Relaxed structures from a DFT study of a neutral S atom on Si's site in Cl-covered Si(001)-2×1

They can include metastable forms and reference structures, such as a clean host or a free molecule. Learned potentials proposed many of the starting structures, and made any amorphous part.

A slab (Cl16H32SSi223), relaxed in r2SCAN+rVV10 with the first 64 atoms held:
272
Lattice="15.3748 0 0 0 15.3748 0 0 0 32.5" pbc="T T F"
H 1.133 1.922 6
H 2.711 1.922 6
H 4.977 1.922 6
H 6.554 1.922 6
H 8.82 1.922 6
H 10.398 1.922 6
H 12.664 1.922 6
H 14.242 1.922 6
H 1.133 5.766 6
H 2.711 5.766 6
H 4.977 5.766 6
H 6.554 5.766 6
H 8.82 5.766 6
H 10.398 5.766 6
H 12.664 5.766 6
H 14.242 5.766 6
H 1.133 9.609 6
H 2.711 9.609 6
H 4.977 9.609 6
H 6.554 9.609 6
H 8.82 9.609 6
H 10.398 9.609 6
H 12.664 9.609 6
H 14.242 9.609 6
H 1.133 13.453 6
H 2.711 13.453 6
H 4.977 13.453 6
H 6.554 13.453 6
H 8.82 13.453 6
H 10.398 13.453 6
H 12.664 13.453 6
H 14.242 13.453 6
Si 0 1.922 6.968
Si 3.844 1.922 6.968
Si 7.687 1.922 6.968
Si 11.531 1.922 6.968
Si 0 5.766 6.968
Si 3.844 5.766 6.968
Si 7.687 5.766 6.968
Si 11.531 5.766 6.968
Si 0 9.609 6.968
Si 3.844 9.609 6.968
Si 7.687 9.609 6.968
Si 11.531 9.609 6.968
Si 0 13.453 6.968
Si 3.844 13.453 6.968
Si 7.687 13.453 6.968
Si 11.531 13.453 6.968
Si 0 0 8.327
Si 3.844 0 8.327
Si 7.687 0 8.327
Si 11.531 0 8.327
Si 0 3.844 8.327
Si 3.844 3.844 8.327
Si 7.687 3.844 8.327
Si 11.531 3.844 8.327
Si 0 7.687 8.327
Si 3.844 7.687 8.327
Si 7.687 7.687 8.327
Si 11.531 7.687 8.327
Si 0 11.531 8.327
Si 3.844 11.531 8.327
Si 7.687 11.531 8.327
Si 11.531 11.531 8.327
Si 1.922 0 9.682
Si 5.766 0 9.687
Si 9.609 0 9.682
Si 13.453 0 9.685
Si 1.922 3.843 9.682
Si 5.765 3.844 9.687
Si 9.609 3.843 9.682
Si 13.453 3.843 9.687
Si 1.922 7.688 9.682
Si 5.766 7.687 9.687
Si 9.609 7.688 9.682
Si 13.453 7.688 9.687
Si 1.922 11.531 9.682
Si 5.766 11.531 9.687
Si 9.609 11.531 9.682
Si 13.453 11.531 9.686
Si 1.922 1.921 11.038
Si 5.765 1.922 11.048
Si 9.609 1.921 11.038
Si 13.453 1.921 11.047
Si 1.921 5.766 11.037
Si 5.766 5.766 11.048
Si 9.61 5.765 11.037
Si 13.453 5.766 11.046
Si 1.922 9.61 11.038
Si 5.766 9.609 11.048
Si 9.609 9.61 11.038
Si 13.453 9.61 11.047
Si 1.922 13.453 11.039
Si 5.766 13.453 11.048
Si 9.609 13.453 11.039
Si 13.453 13.453 11.044
Si 0.006 1.921 12.402
Si 3.838 1.921 12.402
Si 7.693 1.922 12.402
Si 11.526 1.921 12.402
Si 0.005 5.766 12.401
Si 3.837 5.766 12.401
Si 7.694 5.766 12.401
Si 11.526 5.765 12.401
Si 0.005 9.611 12.401
Si 3.838 9.609 12.402
Si 7.694 9.61 12.402
Si 11.525 9.611 12.402
Si 0.003 13.453 12.399
Si 3.838 13.453 12.403
Si 7.693 13.453 12.403
Si 11.527 13.453 12.399
Si 3.834 0 13.763
Si 7.697 0.001 13.762
Si 0.008 3.843 13.759
Si 3.834 3.844 13.76
Si 7.698 3.844 13.76
Si 11.523 3.843 13.759
Si 0.007 7.688 13.759
Si 3.834 7.687 13.76
Si 7.698 7.687 13.76
Si 11.523 7.688 13.759
Si 0.007 11.534 13.76
Si 3.835 11.53 13.762
Si 7.697 11.531 13.763
Si 11.523 11.533 13.76
Si 0.007 15.373 13.76
Si 11.523 15.372 13.76
Si 5.766 0.001 15.104
Si 13.452 0 15.102
Si 1.92 3.842 15.137
Si 5.766 3.844 15.099
Si 9.612 3.842 15.137
Si 13.453 3.844 15.101
Si 1.919 7.689 15.136
Si 5.766 7.687 15.099
Si 9.611 7.689 15.137
Si 13.452 7.687 15.101
Si 1.92 11.534 15.136
Si 5.766 11.53 15.104
Si 9.611 11.534 15.139
Si 13.453 11.531 15.102
Si 1.92 15.372 15.138
Si 9.611 15.373 15.138
Si 5.766 5.766 16.45
Si 1.917 1.92 16.503
Si 5.766 1.926 16.453
Si 9.614 1.92 16.503
Si 13.452 1.923 16.454
Si 1.916 5.766 16.501
Si 9.615 5.765 16.502
Si 13.453 5.766 16.451
Si 1.916 9.612 16.501
Si 5.766 9.606 16.453
Si 9.614 9.611 16.503
Si 13.452 9.608 16.453
Si 1.924 13.452 16.509
Si 5.766 13.453 16.456
Si 9.608 13.453 16.509
Si 13.453 13.453 16.453
Si 3.871 1.922 17.835
Si 7.661 1.92 17.836
Si 11.561 1.924 17.842
Si 15.344 1.922 17.84
Si 3.867 5.767 17.829
Si 7.664 5.764 17.83
Si 11.561 5.766 17.84
Si 15.345 5.765 17.839
Si 3.869 9.613 17.833
Si 7.66 9.608 17.836
Si 11.561 9.608 17.841
Si 15.344 9.607 17.84
Si 3.875 13.454 17.845
Si 7.657 13.452 17.845
Si 11.559 13.454 17.84
Si 15.347 13.451 17.839
Si 3.89 0.007 19.202
Si 7.646 0.004 19.202
Si 11.576 0.002 19.199
Si 15.333 -0.001 19.197
Si 3.87 3.849 19.186
Si 7.66 3.847 19.187
Si 11.575 3.847 19.203
Si 15.328 3.845 19.201
Si 3.869 7.686 19.183
Si 7.66 7.681 19.188
Si 11.576 7.685 19.203
Si 15.328 7.685 19.201
Si 3.887 11.527 19.202
Si 7.643 11.524 19.202
Si 11.574 11.532 19.198
Si 15.331 11.529 19.198
Si 1.923 0.001 20.467
Si 9.611 0.003 20.469
Si 1.918 3.845 20.469
Si 9.61 3.847 20.472
Si 1.919 7.685 20.468
Si 9.611 7.684 20.473
Si 1.921 11.529 20.467
Si 9.609 11.529 20.468
Si 5.768 0.015 20.648
Si 13.455 -0.001 20.642
Si 5.765 3.753 20.557
Si 5.761 7.78 20.554
Si 5.765 11.516 20.647
Si 13.453 11.532 20.642
Si 13.453 3.847 20.652
Si 13.452 7.684 20.652
Si 1.924 1.922 21.797
Si 9.61 1.923 21.8
Si 1.93 5.766 21.794
Si 9.599 5.765 21.802
Si 1.923 9.608 21.797
Si 9.609 9.608 21.799
Si 1.923 13.453 21.792
Si 9.61 13.453 21.792
Si 13.456 1.918 22.035
S 5.762 5.765 22.025
Si 13.453 9.612 22.035
Si 5.767 13.453 22.036
Si 13.454 13.453 22.036
Si 5.77 1.935 22.055
Si 13.454 5.765 22.052
Si 5.766 9.596 22.054
Si 0.096 1.92 23.283
Si 3.75 1.918 23.289
Si 7.787 1.922 23.296
Si 11.442 1.916 23.282
Si 0.109 5.765 23.282
Si 3.688 5.767 23.331
Si 11.424 5.764 23.284
Si 0.094 9.613 23.282
Si 3.747 9.611 23.291
Si 7.784 9.611 23.293
Si 11.439 9.611 23.283
Si 0.096 13.453 23.28
Si 3.749 13.452 23.279
Si 7.784 13.453 23.279
Si 11.436 13.451 23.281
Si 7.848 5.763 23.351
Si 0.721 3.84 24.498
Si 3.136 3.827 24.515
Si 8.411 3.826 24.529
Si 10.825 3.836 24.5
Si 0.715 7.692 24.496
Si 3.131 7.703 24.518
Si 8.403 7.706 24.525
Si 10.819 7.69 24.501
Si 0.714 11.534 24.495
Si 3.129 11.537 24.498
Si 8.402 11.538 24.497
Si 10.818 11.532 24.496
Si 0.715 15.373 24.496
Si 3.13 15.368 24.497
Si 8.404 15.368 24.498
Si 10.82 15.37 24.496
Cl 0.009 0 26.43
Cl 11.526 -0.001 26.429
Cl 3.85 3.839 26.442
Cl 11.546 3.849 26.428
Cl 0.016 3.853 26.432
Cl 0.003 7.678 26.428
Cl 3.841 7.693 26.446
Cl 11.532 7.677 26.432
Cl 0.006 11.53 26.428
Cl 3.835 11.535 26.431
Cl 7.694 11.538 26.43
Cl 11.523 11.529 26.431
Cl 3.838 15.37 26.43
Cl 7.698 15.368 26.432
Cl 7.708 3.828 26.46
Cl 7.698 7.703 26.455

A slab (Cl16H32SSi223), relaxed in r2SCAN+rVV10 with the first 64 atoms held:
272
Lattice="15.3748 0 0 0 15.3748 0 0 0 32.5" pbc="T T F"
H 1.133 1.922 6
H 2.711 1.922 6
H 4.977 1.922 6
H 6.554 1.922 6
H 8.82 1.922 6
H 10.398 1.922 6
H 12.664 1.922 6
H 14.242 1.922 6
H 1.133 5.766 6
H 2.711 5.766 6
H 4.977 5.766 6
H 6.554 5.766 6
H 8.82 5.766 6
H 10.398 5.766 6
H 12.664 5.766 6
H 14.242 5.766 6
H 1.133 9.609 6
H 2.711 9.609 6
H 4.977 9.609 6
H 6.554 9.609 6
H 8.82 9.609 6
H 10.398 9.609 6
H 12.664 9.609 6
H 14.242 9.609 6
H 1.133 13.453 6
H 2.711 13.453 6
H 4.977 13.453 6
H 6.554 13.453 6
H 8.82 13.453 6
H 10.398 13.453 6
H 12.664 13.453 6
H 14.242 13.453 6
Si 0 1.922 6.968
Si 3.844 1.922 6.968
Si 7.687 1.922 6.968
Si 11.531 1.922 6.968
Si 0 5.766 6.968
Si 3.844 5.766 6.968
Si 7.687 5.766 6.968
Si 11.531 5.766 6.968
Si 0 9.609 6.968
Si 3.844 9.609 6.968
Si 7.687 9.609 6.968
Si 11.531 9.609 6.968
Si 0 13.453 6.968
Si 3.844 13.453 6.968
Si 7.687 13.453 6.968
Si 11.531 13.453 6.968
Si 0 0 8.327
Si 3.844 0 8.327
Si 7.687 0 8.327
Si 11.531 0 8.327
Si 0 3.844 8.327
Si 3.844 3.844 8.327
Si 7.687 3.844 8.327
Si 11.531 3.844 8.327
Si 0 7.687 8.327
Si 3.844 7.687 8.327
Si 7.687 7.687 8.327
Si 11.531 7.687 8.327
Si 0 11.531 8.327
Si 3.844 11.531 8.327
Si 7.687 11.531 8.327
Si 11.531 11.531 8.327
Si 1.922 -0.001 9.683
Si 5.766 0 9.687
Si 9.609 0 9.681
Si 13.452 0 9.686
Si 1.922 3.843 9.682
Si 5.766 3.843 9.687
Si 9.609 3.843 9.681
Si 13.453 3.843 9.687
Si 1.922 7.688 9.682
Si 5.766 7.687 9.687
Si 9.609 7.688 9.681
Si 13.453 7.688 9.687
Si 1.922 11.532 9.683
Si 5.766 11.531 9.687
Si 9.609 11.531 9.681
Si 13.452 11.532 9.686
Si 1.922 1.921 11.039
Si 5.768 1.921 11.048
Si 9.61 1.921 11.037
Si 13.452 1.92 11.047
Si 1.921 5.766 11.038
Si 5.767 5.765 11.047
Si 9.61 5.765 11.036
Si 13.451 5.766 11.046
Si 1.922 9.61 11.039
Si 5.768 9.609 11.047
Si 9.61 9.61 11.037
Si 13.452 9.611 11.047
Si 1.921 13.453 11.042
Si 5.768 13.453 11.049
Si 9.609 13.453 11.037
Si 13.447 13.453 11.046
Si 0.004 1.919 12.401
Si 3.841 1.921 12.4
Si 7.696 1.921 12.402
Si 11.525 1.921 12.401
Si 0.003 5.766 12.4
Si 3.839 5.766 12.4
Si 7.696 5.765 12.401
Si 11.524 5.766 12.401
Si 0.004 9.612 12.401
Si 3.841 9.61 12.4
Si 7.696 9.61 12.402
Si 11.524 9.611 12.402
Si 3.841 13.453 12.403
Si 7.696 13.453 12.404
Si 11.52 13.453 12.404
Si 15.373 13.453 12.399
Si 3.841 0 13.762
Si 7.703 0 13.764
Si 11.517 0.001 13.763
Si 0.003 3.842 13.757
Si 3.836 3.843 13.757
Si 7.702 3.843 13.76
Si 11.521 3.843 13.76
Si 0.003 7.689 13.757
Si 3.836 7.688 13.757
Si 7.701 7.687 13.76
Si 11.521 7.689 13.76
Si 0.003 11.535 13.76
Si 3.841 11.53 13.762
Si 7.703 11.531 13.764
Si 11.518 11.531 13.763
Si 0.002 15.371 13.761
Si 5.774 0 15.105
Si 13.445 0.001 15.104
Si 1.918 3.839 15.127
Si 5.769 3.843 15.096
Si 9.612 3.843 15.142
Si 13.449 3.843 15.101
Si 1.918 7.692 15.126
Si 5.769 7.689 15.096
Si 9.612 7.688 15.142
Si 13.448 7.687 15.101
Si 1.922 11.54 15.128
Si 5.775 11.531 15.104
Si 13.446 11.53 15.104
Si 1.922 15.366 15.129
Si 9.61 0.003 15.151
Si 9.61 11.528 15.151
Si 5.771 5.766 16.443
Si 1.91 1.913 16.487
Si 5.775 1.926 16.453
Si 9.609 1.929 16.521
Si 13.436 1.924 16.456
Si 1.909 5.766 16.483
Si 9.619 5.765 16.508
Si 13.442 5.765 16.452
Si 1.909 9.619 16.486
Si 5.775 9.606 16.453
Si 9.61 9.602 16.521
Si 13.437 9.607 16.456
Si 1.942 13.452 16.507
Si 5.784 13.453 16.458
Si 9.621 13.453 16.516
Si 13.455 13.453 16.454
Si 3.864 1.903 17.809
Si 15.338 1.914 17.824
Si 3.862 5.766 17.803
Si 7.666 5.765 17.832
Si 15.341 5.765 17.826
Si 3.863 9.631 17.807
Si 15.338 9.617 17.824
Si 3.897 13.454 17.849
Si 15.36 13.452 17.823
Si 7.657 1.933 17.86
Si 11.554 1.936 17.865
Si 11.559 5.765 17.857
Si 7.657 9.597 17.86
Si 11.554 9.595 17.865
Si 7.674 13.453 17.851
Si 11.57 13.453 17.854
Si 3.839 3.833 19.139
Si 3.838 7.701 19.136
Si 3.917 0.009 19.205
Si 7.672 0.005 19.209
Si 11.59 0.006 19.212
Si 15.304 3.836 19.175
Si 7.662 3.87 19.218
Si 11.551 3.859 19.237
Si 7.662 7.659 19.218
Si 11.551 7.672 19.237
Si 15.305 7.694 19.175
Si 3.915 11.524 19.204
Si 7.671 11.525 19.209
Si 11.589 11.526 19.211
Si 15.347 11.536 19.184
Si 15.349 15.367 19.184
Si 1.895 3.826 20.427
Si 1.896 7.705 20.426
Si 9.632 0.014 20.49
Si 5.706 3.795 20.54
Si 9.596 3.887 20.544
Si 9.597 7.643 20.544
Si 5.704 7.739 20.538
Si 1.939 11.536 20.451
Si 9.63 11.516 20.489
Si 1.94 15.369 20.451
Si 13.484 11.535 20.64
Si 13.485 15.371 20.64
Si 5.803 0.031 20.657
Si 13.455 3.848 20.654
Si 13.454 7.682 20.654
Si 5.801 11.501 20.656
Si 1.869 5.766 21.712
Si 1.946 1.917 21.772
Si 9.639 1.935 21.829
S 5.609 5.768 21.817
Si 1.946 9.614 21.772
Si 9.638 9.595 21.829
Si 1.946 13.453 21.787
Si 9.635 13.453 21.797
Si 13.495 1.915 22.03
Si 9.547 5.765 21.959
Si 13.494 9.616 22.03
Si 5.801 13.453 22.04
Si 13.478 13.453 22.038
Si 5.833 1.97 22.071
Si 13.46 5.765 22.056
Si 5.83 9.562 22.07
Si 3.697 5.767 23.131
Si 3.787 1.903 23.242
Si 3.786 9.627 23.243
Si 0.14 1.927 23.28
Si 11.498 1.91 23.286
Si 0.117 5.766 23.272
Si 11.463 5.765 23.319
Si 0.139 9.606 23.278
Si 11.496 9.619 23.286
Si 0.124 13.453 23.279
Si 3.779 13.453 23.272
Si 7.815 13.452 23.287
Si 11.462 13.452 23.283
Si 7.849 1.975 23.36
Si 7.846 9.555 23.358
Si 7.856 5.761 23.606
Si 3.226 3.846 24.411
Si 3.223 7.685 24.413
Si 0.748 0.001 24.491
Si 3.164 0 24.485
Si 8.432 -0.001 24.504
Si 0.801 3.857 24.471
Si 0.797 7.675 24.471
Si 0.748 11.531 24.49
Si 3.163 11.532 24.485
Si 8.43 11.53 24.503
Si 10.85 11.533 24.498
Si 10.851 15.371 24.498
Si 10.962 3.812 24.551
Si 10.957 7.717 24.551
Si 8.569 3.829 24.668
Si 8.564 7.698 24.665
Cl 4.021 3.915 26.302
Cl 4.016 7.616 26.305
Cl 0.048 0.007 26.426
Cl 3.884 0.024 26.412
Cl 11.826 3.819 26.421
Cl 0.199 3.858 26.438
Cl 0.193 7.673 26.436
Cl 11.818 7.712 26.423
Cl 0.046 11.524 26.425
Cl 3.882 11.508 26.412
Cl 11.554 11.537 26.433
Cl 7.736 11.57 26.441
Cl 7.738 15.333 26.442
Cl 11.556 15.368 26.432
Cl 7.943 3.697 26.625
Cl 7.936 7.828 26.622

A slab (Cl16H32SSi223), relaxed in r2SCAN+rVV10 with the first 64 atoms held:
272
Lattice="15.3748 0 0 0 15.3748 0 0 0 32.5" pbc="T T F"
H 1.133 1.922 6
H 2.711 1.922 6
H 4.977 1.922 6
H 6.554 1.922 6
H 8.82 1.922 6
H 10.398 1.922 6
H 12.664 1.922 6
H 14.242 1.922 6
H 1.133 5.766 6
H 2.711 5.766 6
H 4.977 5.766 6
H 6.554 5.766 6
H 8.82 5.766 6
H 10.398 5.766 6
H 12.664 5.766 6
H 14.242 5.766 6
H 1.133 9.609 6
H 2.711 9.609 6
H 4.977 9.609 6
H 6.554 9.609 6
H 8.82 9.609 6
H 10.398 9.609 6
H 12.664 9.609 6
H 14.242 9.609 6
H 1.133 13.453 6
H 2.711 13.453 6
H 4.977 13.453 6
H 6.554 13.453 6
H 8.82 13.453 6
H 10.398 13.453 6
H 12.664 13.453 6
H 14.242 13.453 6
Si 0 1.922 6.968
Si 3.844 1.922 6.968
Si 7.687 1.922 6.968
Si 11.531 1.922 6.968
Si 0 5.766 6.968
Si 3.844 5.766 6.968
Si 7.687 5.766 6.968
Si 11.531 5.766 6.968
Si 0 9.609 6.968
Si 3.844 9.609 6.968
Si 7.687 9.609 6.968
Si 11.531 9.609 6.968
Si 0 13.453 6.968
Si 3.844 13.453 6.968
Si 7.687 13.453 6.968
Si 11.531 13.453 6.968
Si 0 0 8.327
Si 3.844 0 8.327
Si 7.687 0 8.327
Si 11.531 0 8.327
Si 0 3.844 8.327
Si 3.844 3.844 8.327
Si 7.687 3.844 8.327
Si 11.531 3.844 8.327
Si 0 7.687 8.327
Si 3.844 7.687 8.327
Si 7.687 7.687 8.327
Si 11.531 7.687 8.327
Si 0 11.531 8.327
Si 3.844 11.531 8.327
Si 7.687 11.531 8.327
Si 11.531 11.531 8.327
Si 1.922 0.001 9.682
Si 5.766 0 9.687
Si 9.609 0 9.682
Si 13.453 0 9.687
Si 1.922 3.844 9.681
Si 5.766 3.844 9.687
Si 9.609 3.844 9.681
Si 13.453 3.844 9.687
Si 1.922 7.687 9.681
Si 5.766 7.687 9.687
Si 9.609 7.687 9.681
Si 13.453 7.687 9.687
Si 1.922 11.53 9.682
Si 5.766 11.531 9.687
Si 9.609 11.531 9.682
Si 13.453 11.531 9.687
Si 1.922 1.923 11.038
Si 5.766 1.922 11.048
Si 9.609 1.923 11.037
Si 13.452 1.923 11.048
Si 1.922 5.766 11.038
Si 5.766 5.766 11.047
Si 9.609 5.766 11.038
Si 13.453 5.765 11.047
Si 1.922 9.608 11.038
Si 5.766 9.608 11.048
Si 9.609 9.608 11.037
Si 13.452 9.609 11.048
Si 1.922 13.453 11.036
Si 5.766 13.453 11.047
Si 9.609 13.453 11.037
Si 13.452 13.453 11.047
Si 0.005 1.923 12.401
Si 3.839 1.924 12.401
Si 7.694 1.923 12.402
Si 11.524 1.923 12.402
Si 0.005 5.765 12.402
Si 3.838 5.766 12.402
Si 7.693 5.765 12.401
Si 11.525 5.766 12.401
Si 0.005 9.607 12.401
Si 3.839 9.608 12.401
Si 7.694 9.608 12.402
Si 11.524 9.608 12.402
Si 0.005 13.453 12.4
Si 3.839 13.454 12.4
Si 7.694 13.452 12.402
Si 11.525 13.453 12.402
Si 0.008 0 13.757
Si 3.836 0.001 13.758
Si 7.698 0.001 13.76
Si 11.521 0.002 13.76
Si 0.007 3.844 13.762
Si 3.837 3.845 13.762
Si 7.697 3.845 13.761
Si 11.521 3.845 13.762
Si 0.007 7.686 13.762
Si 3.837 7.687 13.762
Si 7.697 7.686 13.762
Si 11.521 7.686 13.761
Si 0.008 11.53 13.757
Si 3.836 11.531 13.757
Si 7.698 11.529 13.76
Si 11.521 11.53 13.76
Si 1.922 0 15.133
Si 5.767 0.003 15.098
Si 9.609 0.001 15.14
Si 13.452 0.003 15.098
Si 1.922 3.844 15.137
Si 5.768 3.845 15.103
Si 9.609 3.845 15.141
Si 13.45 3.845 15.103
Si 1.922 7.687 15.137
Si 5.768 7.686 15.103
Si 9.609 7.686 15.141
Si 13.45 7.686 15.103
Si 1.922 11.531 15.133
Si 5.766 11.529 15.098
Si 9.609 11.53 15.14
Si 13.452 11.529 15.098
Si 5.764 13.453 16.443
Si 13.455 13.453 16.443
Si 1.922 1.92 16.5
Si 5.77 1.924 16.454
Si 9.61 1.924 16.509
Si 13.45 1.923 16.453
Si 1.922 5.765 16.503
Si 5.77 5.766 16.457
Si 9.609 5.765 16.511
Si 13.448 5.765 16.457
Si 1.922 9.611 16.5
Si 5.769 9.608 16.453
Si 9.609 9.607 16.509
Si 13.449 9.608 16.453
Si 1.922 13.453 16.498
Si 9.609 13.453 16.506
Si 3.872 1.918 17.831
Si 7.667 1.925 17.846
Si 11.553 1.925 17.845
Si 15.347 1.918 17.831
Si 3.873 5.766 17.835
Si 7.662 5.766 17.849
Si 11.557 5.766 17.849
Si 15.346 5.765 17.835
Si 3.872 9.613 17.831
Si 7.665 9.606 17.845
Si 11.553 9.606 17.846
Si 15.346 9.612 17.831
Si 3.872 13.453 17.828
Si 7.653 13.453 17.83
Si 11.566 13.452 17.83
Si 15.346 13.453 17.828
Si 3.883 3.84 19.188
Si 7.648 3.847 19.211
Si 11.573 3.846 19.209
Si 15.336 3.84 19.187
Si 3.883 7.691 19.187
Si 7.646 7.685 19.209
Si 11.571 7.685 19.21
Si 15.336 7.69 19.188
Si 3.887 11.534 19.189
Si 7.643 11.536 19.194
Si 11.576 11.535 19.194
Si 15.333 11.534 19.189
Si 3.886 15.371 19.189
Si 7.642 15.37 19.195
Si 11.576 15.369 19.194
Si 15.332 15.371 19.189
Si 9.611 3.711 20.456
Si 1.922 3.841 20.459
Si 1.922 7.69 20.459
Si 9.608 7.821 20.454
Si 1.923 11.533 20.456
Si 9.609 11.565 20.452
Si 9.61 15.34 20.452
Si 1.921 15.372 20.456
Si 5.759 3.834 20.631
Si 13.46 3.835 20.63
Si 5.759 7.695 20.63
Si 13.46 7.696 20.631
Si 5.761 11.539 20.636
Si 13.457 11.538 20.636
Si 5.761 15.367 20.636
Si 13.457 15.366 20.636
S 9.609 5.76 21.742
Si 1.922 1.918 21.784
Si 9.61 1.853 21.795
Si 1.922 5.765 21.784
Si 1.922 9.612 21.784
Si 9.609 9.678 21.794
Si 1.922 13.453 21.786
Si 9.609 13.453 21.797
Si 5.76 1.913 22.024
Si 13.459 1.913 22.023
Si 5.773 5.765 21.994
Si 13.446 5.765 21.994
Si 5.76 9.618 22.023
Si 13.459 9.618 22.023
Si 5.766 13.452 22.038
Si 13.453 13.452 22.038
Si 0.097 1.918 23.272
Si 3.747 1.918 23.273
Si 7.78 1.887 23.253
Si 11.439 1.887 23.253
Si 0.082 5.766 23.273
Si 3.761 5.765 23.273
Si 7.775 5.763 23.254
Si 11.443 5.762 23.253
Si 0.097 9.612 23.273
Si 3.747 9.613 23.272
Si 7.78 9.643 23.253
Si 11.438 9.642 23.252
Si 0.097 13.452 23.276
Si 3.747 13.453 23.276
Si 7.784 13.452 23.28
Si 11.435 13.452 23.28
Si 8.421 3.816 24.395
Si 10.8 3.816 24.396
Si 8.419 7.713 24.394
Si 10.798 7.712 24.391
Si 0.714 -0.002 24.49
Si 3.13 -0.001 24.49
Si 0.711 3.844 24.482
Si 3.132 3.844 24.482
Si 0.712 7.687 24.482
Si 3.133 7.687 24.482
Si 0.714 11.532 24.49
Si 3.13 11.532 24.49
Si 8.402 11.538 24.491
Si 10.816 11.538 24.49
Si 8.402 15.366 24.491
Si 10.817 15.365 24.491
Cl 7.659 3.897 26.31
Cl 11.561 3.895 26.311
Cl 7.66 7.632 26.309
Cl 11.56 7.629 26.306
Cl 0.006 0.001 26.422
Cl 3.837 0.001 26.423
Cl 7.693 0.011 26.423
Cl 11.526 0.009 26.424
Cl 0.021 3.843 26.42
Cl 3.822 3.843 26.421
Cl 0.021 7.688 26.421
Cl 3.823 7.688 26.421
Cl 0.007 11.53 26.423
Cl 3.839 11.529 26.422
Cl 7.693 11.52 26.424
Cl 11.526 11.518 26.423
